Relaxed crystal structures

Sr3PrMn4O12 (Amm2), relaxed in r2SCAN:
{"group": "Amm2", "cell": {"a": 7.536, "b": 7.543, "c": 7.821}, "sites": [["Sr", "2a", 0, 0, -0.0005], ["Sr", "2a", 0, 0, 0.4971], ["Sr", "2b", 0.5, 0, 0.5], ["Pr", "2b", 0.5, 0, 0.0036], ["Mn", "8f", 0.2486, 0.25, 0.7498], ["O", "4c", 0.2288, 0, 0.247], ["O", "4c", 0.281, 0, 0.7563], ["O", "4d", 0, 0.225, 0.7488], ["O", "4e", 0.5, 0.2221, 0.2456], ["O", "8f", 0.256, 0.2471, 0.9995]]}

CaPrMn2O6 (P21/m), relaxed in r2SCAN:
{"group": "P2_1/m", "cell": {"a": 5.385, "b": 7.646, "c": 5.387, "beta": 90.01}, "sites": [["Pr", "2e", 0.0275, 0.25, 0.9948], ["Ca", "2e", 0.529, 0.25, 0.5072], ["Mn", "2c", 0, 0, 0.5], ["Mn", "2b", 0.5, 0, 0], ["O", "2e", 0.5035, 0.25, 0.0691], ["O", "2e", 0.9762, 0.25, 0.4413], ["O", "4f", 0.277, 0.0421, 0.724], ["O", "4f", 0.7821, 0.0264, 0.7823]]}

Ba4PrMn3O12 (R-3m), relaxed in r2SCAN:
{"group": "R-3m", "cell": {"a": 5.826, "c": 29.347}, "sites": [["Pr", "3a", 0, 0, 0], ["Mn", "3b", 0, 0, 0.5], ["Mn", "6c", 0, 0, 0.4136], ["Ba", "6c", 0, 0, 0.1319], ["Ba", "6c", 0, 0, 0.2753], ["O", "18h", 0.4795, 0.5205, 0.126], ["O", "18h", 0.4861, 0.5139, 0.2843]]}

Pr4MgMn3O12 (P-1), relaxed in r2SCAN:
{"group": "P-1", "cell": {"a": 5.518, "b": 7.755, "c": 5.48, "alpha": 89.88, "beta": 89.9, "gamma": 90.21}, "sites": [["Pr", "2i", 0.0365, 0.2482, 0.9939], ["Pr", "2i", 0.5384, 0.2483, 0.5111], ["Mg", "1b", 0, 0, 0.5], ["Mn", "1d", 0.5, 0, 0], ["Mn", "1g", 0, 0.5, 0.5], ["Mn", "1e", 0.5, 0.5, 0], ["O", "2i", 0.4864, 0.2501, 0.0748], ["O", "2i", 0.9856, 0.2595, 0.4282], ["O", "2i", 0.2907, 0.0381, 0.7288], ["O", "2i", 0.7737, 0.039, 0.7918], ["O", "2i", 0.2829, 0.4588, 0.7181], ["O", "2i", 0.7843, 0.4595, 0.781]]}

PrMn2Sb3O12 (P3), relaxed in r2SCAN:
{"group": "P3", "cell": {"a": 5.171, "c": 9.751}, "sites": [["Pr", "1a", 0, 0, 0], ["Mn", "1a", 0, 0, 0.462], ["Mn", "1b", "1/3", "2/3", 0.2465], ["Sb", "1c", "2/3", "1/3", 0.2503], ["Sb", "1b", "1/3", "2/3", 0.7132], ["Sb", "1c", "2/3", "1/3", 0.7148], ["O", "3d", 0.379, -0.0084, 0.1335], ["O", "3d", 0.6388, -0.0144, 0.3504], ["O", "3d", 0.3505, 0.0011, 0.6075], ["O", "3d", 0.628, -0.0006, 0.8313]]}

PrMn2Sb3O12 (P3), relaxed in r2SCAN+U:
{"group": "P3", "cell": {"a": 5.18, "c": 9.781}, "sites": [["Pr", "1a", 0, 0, 0], ["Mn", "1a", 0, 0, 0.464], ["Mn", "1b", "1/3", "2/3", 0.2439], ["Sb", "1c", "2/3", "1/3", 0.2495], ["Sb", "1b", "1/3", "2/3", 0.7139], ["Sb", "1c", "2/3", "1/3", 0.7153], ["O", "3d", 0.3796, -0.0065, 0.132], ["O", "3d", 0.6403, -0.0131, 0.3487], ["O", "3d", 0.3522, 0.001, 0.6082], ["O", "3d", 0.6282, -0.0006, 0.8311]]}

PrMn7O12 (Im-3), relaxed in r2SCAN:
{"group": "Im-3", "cell": {"a": 7.446}, "sites": [["Pr", "2a", 0, 0, 0], ["Mn", "6b", 0, 0.5, 0.5], ["Mn", "8c", 0.25, 0.25, 0.25], ["O", "24g", 0, 0.1754, 0.3083]]}

PrMn2As3O12 (P3), relaxed in r2SCAN:
{"group": "P3", "cell": {"a": 4.869, "c": 9.842}, "sites": [["Pr", "1a", 0, 0, 0], ["Mn", "1a", 0, 0, 0.4712], ["Mn", "1b", "1/3", "2/3", 0.2537], ["As", "1c", "2/3", "1/3", 0.2539], ["As", "1b", "1/3", "2/3", 0.7197], ["As", "1c", "2/3", "1/3", 0.7196], ["O", "3d", 0.3888, 0.008, 0.1429], ["O", "3d", 0.6444, 0.0086, 0.3535], ["O", "3d", 0.3651, -0.0002, 0.6203], ["O", "3d", 0.616, 0, 0.828]]}

PrMn2As3O12 (P2), relaxed in r2SCAN:
{"group": "P2", "cell": {"a": 4.855, "b": 8.48, "c": 4.972, "beta": 89.52}, "sites": [["Mn", "1a", 0, 0.01, 0], ["Pr", "1c", 0.5, 0.4926, 0], ["Mn", "1b", 0, 0.3283, 0.5], ["As", "1b", 0, 0.671, 0.5], ["As", "1d", 0.5, 0.1625, 0.5], ["As", "1d", 0.5, 0.8396, 0.5], ["O", "2e", 0.3659, -0.0011, 0.2945], ["O", "2e", 0.8107, 0.1808, 0.2847], ["O", "2e", 0.8152, 0.8173, 0.2886], ["O", "2e", 0.8893, 0.5082, 0.2892], ["O", "2e", 0.3164, 0.6925, 0.3003], ["O", "2e", 0.3211, 0.3058, 0.299]]}

PrMn2Sb3O12 (P2), relaxed in r2SCAN:
{"group": "P2", "cell": {"a": 5.156, "b": 9.002, "c": 4.959, "beta": 90.57}, "sites": [["Mn", "1a", 0, 0.014, 0], ["Pr", "1c", 0.5, 0.4772, 0], ["Mn", "1b", 0, 0.3185, 0.5], ["Sb", "1b", 0, 0.6535, 0.5], ["Sb", "1d", 0.5, 0.1585, 0.5], ["Sb", "1d", 0.5, 0.8283, 0.5], ["O", "2e", 0.3542, -0.0075, 0.2774], ["O", "2e", 0.8212, 0.1762, 0.2784], ["O", "2e", 0.8167, 0.8073, 0.2766], ["O", "2e", 0.8748, 0.4826, 0.2858], ["O", "2e", 0.3196, 0.6727, 0.2828], ["O", "2e", 0.3025, 0.3068, 0.2925]]}

PrMn3Te2O12 (P1), relaxed in r2SCAN:
{"group": "P1", "cell": {"a": 4.921, "b": 5.047, "c": 8.955, "alpha": 91.29, "beta": 90.33, "gamma": 91.26}, "sites": [["Pr", "1a", 0, 0, 0], ["Mn", "1a", 0.0121, 0.4715, 0.4905], ["Mn", "1a", 0.4971, 0.4799, 0.1674], ["Mn", "1a", 0.5015, 0.9694, 0.656], ["Te", "1a", 0.4807, 0.4754, 0.8193], ["Te", "1a", 0.5216, 0.977, 0.3396], ["O", "1a", 0.2387, 0.5906, 0.9702], ["O", "1a", 0.2784, 0.1452, 0.7963], ["O", "1a", 0.2809, 0.6494, 0.6626], ["O", "1a", 0.2904, 0.659, 0.319], ["O", "1a", 0.2997, 0.1114, 0.4996], ["O", "1a", 0.3043, 0.1513, 0.1917], ["O", "1a", 0.6874, 0.3544, 0.988], ["O", "1a", 0.6954, 0.7971, 0.8099], ["O", "1a", 0.715, 0.793, 0.1823], ["O", "1a", 0.716, 0.2873, 0.6809], ["O", "1a", 0.7234, 0.8266, 0.5032], ["O", "1a", 0.7589, 0.2765, 0.3275]]}

BaPrMn2O5 (P4/mmm), relaxed in r2SCAN:
{"group": "P4/mmm", "cell": {"a": 3.98, "c": 7.659}, "sites": [["Ba", "1a", 0, 0, 0], ["Pr", "1b", 0, 0, 0.5], ["Mn", "2h", 0.5, 0.5, 0.2599], ["O", "1c", 0.5, 0.5, 0], ["O", "4i", 0, 0.5, 0.2999]]}

PrMn2As3O12 (C2/c), relaxed in r2SCAN:
{"group": "C2/c", "cell": {"a": 13.301, "b": 12.431, "c": 6.85, "beta": 117.22}, "sites": [["Pr", "4e", 0, 0.2649, 0.25], ["Mn", "8f", 0.2641, 0.6656, 0.3426], ["As", "4e", 0, 0.7226, 0.25], ["As", "8f", 0.2519, 0.9009, 0.1467], ["O", "8f", 0.4329, 0.7019, 0.518], ["O", "8f", 0.0944, 0.6545, 0.1913], ["O", "8f", 0.3239, 0.6654, 0.0923], ["O", "8f", 0.1139, 0.4124, 0.291], ["O", "8f", 0.2375, 0.8196, 0.3395], ["O", "8f", 0.3071, 0.5211, 0.3614]]}

PrMn2As3O12 (P3), relaxed in r2SCAN:
{"group": "P3", "cell": {"a": 4.87, "c": 19.718}, "sites": [["Pr", "1a", 0, 0, 0], ["Pr", "1a", 0, 0, 0.2653], ["Mn", "1a", 0, 0, 0.5003], ["Mn", "1a", 0, 0, 0.7356], ["Mn", "1b", "1/3", "2/3", 0.127], ["As", "1c", "2/3", "1/3", 0.1275], ["Mn", "1b", "1/3", "2/3", 0.3917], ["As", "1c", "2/3", "1/3", 0.3918], ["As", "1b", "1/3", "2/3", 0.6242], ["As", "1c", "2/3", "1/3", 0.6241], ["As", "1b", "1/3", "2/3", 0.8603], ["As", "1c", "2/3", "1/3", 0.8603], ["O", "3d", 0.3856, 0.0089, 0.0722], ["O", "3d", 0.6323, 0.0081, 0.1782], ["O", "3d", 0.39, 0.0078, 0.3364], ["O", "3d", 0.6449, 0.0087, 0.4415], ["O", "3d", 0.3676, -0.0002, 0.5745], ["O", "3d", 0.6283, 0.0001, 0.6773], ["O", "3d", 0.3649, 0, 0.8108], ["O", "3d", 0.6155, 0, 0.9145]]}
